Relaxed structures from a DFT study of H2 adsorbed on Mo(321) precovered with 5.4 SiCl per nm²

They can include metastable forms and reference structures, such as a clean host or a free molecule. Learned potentials proposed many of the starting structures, and made any amorphous part.

A slab (Cl6H2Mo66Si6), relaxed in rev-vdW-DF2 with the first 30 atoms held:
80
Lattice="9.9571 0 0 -1.9914 11.1768 0 0 0 25" pbc="T T F"
Mo 0 0 6
Mo 7.966 1.863 6
Mo 5.974 3.726 6
Mo 3.983 5.588 6
Mo 1.991 7.451 6
Mo 0 9.314 6
Mo 2.987 0.532 6.841
Mo 0.996 2.395 6.841
Mo 8.961 4.258 6.841
Mo 6.97 6.121 6.841
Mo 4.978 7.983 6.841
Mo 2.987 9.846 6.841
Mo 5.974 1.065 7.683
Mo 3.983 2.927 7.683
Mo 1.991 4.79 7.683
Mo 0 6.653 7.683
Mo 7.966 8.516 7.683
Mo 5.974 10.379 7.683
Mo 8.961 1.597 8.525
Mo 6.97 3.46 8.525
Mo 4.978 5.322 8.525
Mo 2.987 7.185 8.525
Mo 0.996 9.048 8.525
Mo -0.996 10.911 8.525
Mo 3.983 0.266 9.366
Mo 1.991 2.129 9.366
Mo 0 3.992 9.366
Mo 7.966 5.854 9.366
Mo 5.974 7.717 9.366
Mo 3.983 9.58 9.366
Mo 6.966 0.792 10.179
Mo 4.981 2.672 10.2
Mo 3.002 4.511 10.21
Mo 0.992 6.379 10.181
Mo -0.991 8.263 10.199
Mo 6.987 10.104 10.213
Mo 0.042 1.324 11.023
Mo 4.026 6.909 11.023
Mo 8.007 3.188 11.064
Mo 6.014 5.063 11.079
Mo 2.033 8.78 11.069
Mo 0.04 10.648 11.081
Mo 3.034 1.838 11.893
Mo 1.027 3.689 11.901
Mo -0.985 5.566 11.903
Mo 7.022 7.429 11.895
Mo 5.014 9.265 11.895
Mo 2.999 11.148 11.931
Mo 7.962 0.514 12.619
Mo 2.002 6.113 12.614
Mo 5.983 2.436 12.656
Mo 0.015 8.011 12.655
Mo 3.975 4.23 12.797
Mo 7.958 9.82 12.792
Mo 0.964 1.048 13.565
Mo 8.989 2.919 13.558
Mo 7.034 4.793 13.637
Mo 4.957 6.64 13.567
Mo 3 8.497 13.576
Mo 1.072 10.375 13.672
Mo 4.07 10.938 14.234
Mo 0.081 5.355 14.274
Mo 4.089 1.619 14.407
Mo 2.103 3.384 14.406
Mo 8.082 7.23 14.405
Mo 6.055 8.983 14.388
Si 8.875 0.479 14.927
Si 2.924 6.011 14.918
Si 6.921 2.166 14.959
Si 0.914 7.725 14.99
Si 2.155 0.717 15.663
Si 6.163 6.29 15.653
H -0.407 4.475 15.948
H -0.36 5.274 16.174
Cl -0.816 8.273 16.5
Cl 5.238 2.396 16.572
Cl 2.639 4.594 16.624
Cl 6.342 10.232 16.607
Cl 1.705 0.594 17.683
Cl 5.77 6.106 17.68

A slab (Cl6H2Mo66Si6), relaxed in rev-vdW-DF2 with the first 30 atoms held:
80
Lattice="9.9571 0 0 -1.9914 11.1768 0 0 0 25" pbc="T T F"
Mo 0 0 6
Mo 7.966 1.863 6
Mo 5.974 3.726 6
Mo 3.983 5.588 6
Mo 1.991 7.451 6
Mo 0 9.314 6
Mo 2.987 0.532 6.841
Mo 0.996 2.395 6.841
Mo 8.961 4.258 6.841
Mo 6.97 6.121 6.841
Mo 4.978 7.983 6.841
Mo 2.987 9.846 6.841
Mo 5.974 1.065 7.683
Mo 3.983 2.927 7.683
Mo 1.991 4.79 7.683
Mo 0 6.653 7.683
Mo 7.966 8.516 7.683
Mo 5.974 10.379 7.683
Mo 8.961 1.597 8.525
Mo 6.97 3.46 8.525
Mo 4.978 5.322 8.525
Mo 2.987 7.185 8.525
Mo 0.996 9.048 8.525
Mo -0.996 10.911 8.525
Mo 3.983 0.266 9.366
Mo 1.991 2.129 9.366
Mo 0 3.992 9.366
Mo 7.966 5.854 9.366
Mo 5.974 7.717 9.366
Mo 3.983 9.58 9.366
Mo 6.972 0.798 10.191
Mo 4.978 2.674 10.22
Mo 3.008 4.528 10.222
Mo 1.001 6.391 10.192
Mo -1.009 8.248 10.182
Mo 6.969 10.105 10.227
Mo 0.042 1.326 11.047
Mo 4.033 6.916 11.037
Mo 2.035 8.774 11.038
Mo 0.023 10.637 11.017
Mo 8.008 3.182 11.059
Mo 6.015 5.051 11.088
Mo 3.02 1.865 11.91
Mo 1.034 3.738 11.864
Mo -0.965 5.547 11.885
Mo 6.998 7.443 11.949
Mo 4.988 9.304 11.933
Mo 2.987 11.151 11.871
Mo -0.038 7.989 12.603
Mo 7.929 0.521 12.653
Mo 5.931 2.354 12.708
Mo 2.008 6.138 12.661
Mo 3.994 4.246 12.823
Mo 7.96 9.856 12.751
Mo 1.04 1.067 13.488
Mo 0.973 10.388 13.479
Mo 9.058 2.914 13.556
Mo 7.086 4.702 13.608
Mo 4.982 6.664 13.616
Mo 3.04 8.529 13.58
Mo 8.06 7.17 14.347
Mo 3.973 1.497 14.397
Mo 2.069 3.496 14.358
Mo 0.123 5.364 14.356
Mo 6.056 9.085 14.524
Mo 4.042 10.909 14.485
Si 9.003 0.419 14.916
Si 0.915 7.849 14.873
Si 7.041 2.122 14.953
Si 2.964 5.966 15.058
Si 6.139 5.853 15.589
Si 1.932 10.185 15.707
H -0.071 4.568 16.135
H -0.544 5.249 16.194
Cl 7.833 8.593 16.294
Cl 3.183 2.673 16.38
Cl 4.828 9.774 16.578
Cl 2.856 6.226 17.155
Cl 6.165 5.559 17.624
Cl 1.606 9.993 17.741

A slab (Cl6H2Mo66Si6), relaxed in rev-vdW-DF2 with the first 30 atoms held:
80
Lattice="9.9571 0 0 -1.9914 11.1768 0 0 0 25" pbc="T T F"
Mo 0 0 6
Mo 7.966 1.863 6
Mo 5.974 3.726 6
Mo 3.983 5.588 6
Mo 1.991 7.451 6
Mo 0 9.314 6
Mo 2.987 0.532 6.841
Mo 0.996 2.395 6.841
Mo 8.961 4.258 6.841
Mo 6.97 6.121 6.841
Mo 4.978 7.983 6.841
Mo 2.987 9.846 6.841
Mo 5.974 1.065 7.683
Mo 3.983 2.927 7.683
Mo 1.991 4.79 7.683
Mo 0 6.653 7.683
Mo 7.966 8.516 7.683
Mo 5.974 10.379 7.683
Mo 8.961 1.597 8.525
Mo 6.97 3.46 8.525
Mo 4.978 5.322 8.525
Mo 2.987 7.185 8.525
Mo 0.996 9.048 8.525
Mo -0.996 10.911 8.525
Mo 3.983 0.266 9.366
Mo 1.991 2.129 9.366
Mo 0 3.992 9.366
Mo 7.966 5.854 9.366
Mo 5.974 7.717 9.366
Mo 3.983 9.58 9.366
Mo 6.986 0.785 10.211
Mo 4.974 2.653 10.181
Mo 2.992 4.538 10.199
Mo 1.012 6.379 10.213
Mo -1 8.244 10.179
Mo 6.972 10.123 10.2
Mo 8.009 3.183 11.024
Mo 2.034 8.775 11.022
Mo 0.04 1.337 11.078
Mo 6.016 5.054 11.069
Mo 4.023 6.923 11.081
Mo 0.041 10.639 11.064
Mo 2.998 1.841 11.903
Mo 1.048 3.704 11.894
Mo -0.96 5.54 11.896
Mo 6.982 7.422 11.931
Mo 5.026 9.289 11.893
Mo 3.019 11.141 11.901
Mo 5.984 2.388 12.615
Mo -0.004 7.965 12.62
Mo 3.998 4.286 12.654
Mo 7.974 9.887 12.656
Mo 7.957 0.504 12.798
Mo 1.983 6.095 12.791
Mo 1.061 1.067 13.637
Mo 8.941 2.914 13.566
Mo 6.982 4.771 13.577
Mo 2.956 8.5 13.565
Mo 1.024 10.371 13.557
Mo 5.055 6.649 13.672
Mo 8.052 7.213 14.234
Mo 4.062 1.63 14.276
Mo 2.109 3.506 14.405
Mo 0.081 5.257 14.387
Mo 6.079 9.071 14.407
Mo 4.093 10.835 14.405
Si 6.908 2.285 14.918
Si 0.911 7.929 14.926
Si 4.895 4.002 14.989
Si -1.044 9.618 14.959
Si 0.191 2.563 15.652
Si 4.147 8.167 15.663
H 3.575 0.749 15.947
H 3.614 1.548 16.175
Cl 3.169 4.551 16.5
Cl 6.615 0.872 16.623
Cl 0.363 6.507 16.606
Cl 7.228 9.849 16.571
Cl -0.205 2.376 17.678
Cl 3.695 8.047 17.683

A slab (Cl6H2Mo66Si6), relaxed in rev-vdW-DF2 with the first 30 atoms held:
80
Lattice="9.9571 0 0 -1.9914 11.1768 0 0 0 27.5" pbc="T T F"
Mo 0 0 6
Mo 7.966 1.863 6
Mo 5.974 3.726 6
Mo 3.983 5.588 6
Mo 1.991 7.451 6
Mo 0 9.314 6
Mo 2.987 0.532 6.841
Mo 0.996 2.395 6.841
Mo 8.961 4.258 6.841
Mo 6.97 6.121 6.841
Mo 4.978 7.983 6.841
Mo 2.987 9.846 6.841
Mo 5.974 1.065 7.683
Mo 3.983 2.927 7.683
Mo 1.991 4.79 7.683
Mo 0 6.653 7.683
Mo 7.966 8.516 7.683
Mo 5.974 10.379 7.683
Mo 8.961 1.597 8.525
Mo 6.97 3.46 8.525
Mo 4.978 5.322 8.525
Mo 2.987 7.185 8.525
Mo 0.996 9.048 8.525
Mo -0.996 10.911 8.525
Mo 3.983 0.266 9.366
Mo 1.991 2.129 9.366
Mo 0 3.992 9.366
Mo 7.966 5.854 9.366
Mo 5.974 7.717 9.366
Mo 3.983 9.58 9.366
Mo 6.967 0.791 10.18
Mo 4.983 2.673 10.199
Mo 3.003 4.513 10.214
Mo 0.992 6.379 10.18
Mo -0.991 8.261 10.199
Mo 6.986 10.101 10.214
Mo 0.046 1.322 11.024
Mo 4.028 6.91 11.023
Mo 8.009 3.188 11.067
Mo 6.016 5.061 11.08
Mo 2.035 8.777 11.067
Mo 0.042 10.65 11.08
Mo 3.039 1.835 11.894
Mo 1.035 3.679 11.896
Mo -0.977 5.564 11.927
Mo 7.022 7.423 11.893
Mo 5.017 9.268 11.896
Mo 3.007 11.152 11.927
Mo 7.964 0.516 12.627
Mo 1.99 6.105 12.626
Mo 5.984 2.439 12.658
Mo 0.01 8.028 12.657
Mo 3.979 4.231 12.795
Mo 7.962 9.819 12.794
Mo 0.966 1.047 13.569
Mo 8.997 2.924 13.556
Mo 4.949 6.635 13.568
Mo 3.022 8.512 13.557
Mo 7.053 4.783 13.678
Mo 1.08 10.371 13.678
Mo 0.089 5.37 14.237
Mo 4.072 10.958 14.238
Mo 4.099 1.63 14.412
Mo 2.078 3.389 14.385
Mo 8.082 7.219 14.411
Mo 6.061 8.978 14.383
Si 8.877 0.486 14.932
Si 2.902 6.075 14.93
Si 6.914 2.185 14.976
Si 0.939 7.773 14.976
Si 2.17 0.671 15.655
Si 6.151 6.266 15.655
Cl 5.15 2.501 16.553
Cl 2.409 4.634 16.6
Cl -0.822 8.094 16.552
Cl 6.386 10.224 16.599
Cl 1.734 0.509 17.672
Cl 5.707 6.113 17.671
H 3.174 9.152 18.578
H 3.417 9.164 19.289

A slab (Cl6H2Mo66Si6), relaxed in rev-vdW-DF2 with the first 30 atoms held:
80
Lattice="9.9571 0 0 -1.9914 11.1768 0 0 0 27.5" pbc="T T F"
Mo 0 0 6
Mo 7.966 1.863 6
Mo 5.974 3.726 6
Mo 3.983 5.588 6
Mo 1.991 7.451 6
Mo 0 9.314 6
Mo 2.987 0.532 6.841
Mo 0.996 2.395 6.841
Mo 8.961 4.258 6.841
Mo 6.97 6.121 6.841
Mo 4.978 7.983 6.841
Mo 2.987 9.846 6.841
Mo 5.974 1.065 7.683
Mo 3.983 2.927 7.683
Mo 1.991 4.79 7.683
Mo 0 6.653 7.683
Mo 7.966 8.516 7.683
Mo 5.974 10.379 7.683
Mo 8.961 1.597 8.525
Mo 6.97 3.46 8.525
Mo 4.978 5.322 8.525
Mo 2.987 7.185 8.525
Mo 0.996 9.048 8.525
Mo -0.996 10.911 8.525
Mo 3.983 0.266 9.366
Mo 1.991 2.129 9.366
Mo 0 3.992 9.366
Mo 7.966 5.854 9.366
Mo 5.974 7.717 9.366
Mo 3.983 9.58 9.366
Mo 6.985 0.786 10.213
Mo 4.974 2.655 10.18
Mo 2.991 4.536 10.199
Mo 1.011 6.376 10.212
Mo -1 8.243 10.178
Mo 6.972 10.123 10.198
Mo 8.009 3.186 11.025
Mo 2.036 8.773 11.022
Mo 0.042 1.337 11.078
Mo 6.016 5.051 11.068
Mo 4.023 6.925 11.081
Mo 0.043 10.64 11.064
Mo 3.006 1.839 11.926
Mo 1.05 3.7 11.894
Mo -0.958 5.541 11.897
Mo 6.986 7.425 11.929
Mo 5.03 9.288 11.897
Mo 3.024 11.129 11.894
Mo 5.972 2.379 12.624
Mo -0.003 7.969 12.62
Mo 3.994 4.304 12.655
Mo 7.975 9.89 12.653
Mo 7.961 0.507 12.793
Mo 1.986 6.097 12.794
Mo 8.931 2.91 13.57
Mo 6.998 4.786 13.562
Mo 2.957 8.499 13.568
Mo 1.025 10.374 13.553
Mo 1.078 1.059 13.668
Mo 5.06 6.65 13.679
Mo 4.069 1.641 14.236
Mo 8.052 7.227 14.237
Mo 2.104 3.497 14.402
Mo 0.084 5.253 14.385
Mo 6.09 9.079 14.408
Mo 4.07 10.844 14.388
Si 6.885 2.337 14.928
Si 0.914 7.934 14.921
Si 4.915 4.033 14.975
Si -1.054 9.633 14.969
Si 0.186 2.535 15.651
Si 4.16 8.154 15.661
Cl 3.158 4.398 16.538
Cl 7.18 9.966 16.547
Cl 6.429 0.914 16.604
Cl 0.393 6.488 16.594
H 1.399 10.791 17.422
Cl -0.226 2.373 17.673
Cl 3.699 8.005 17.676
H 3.07 0.088 17.913
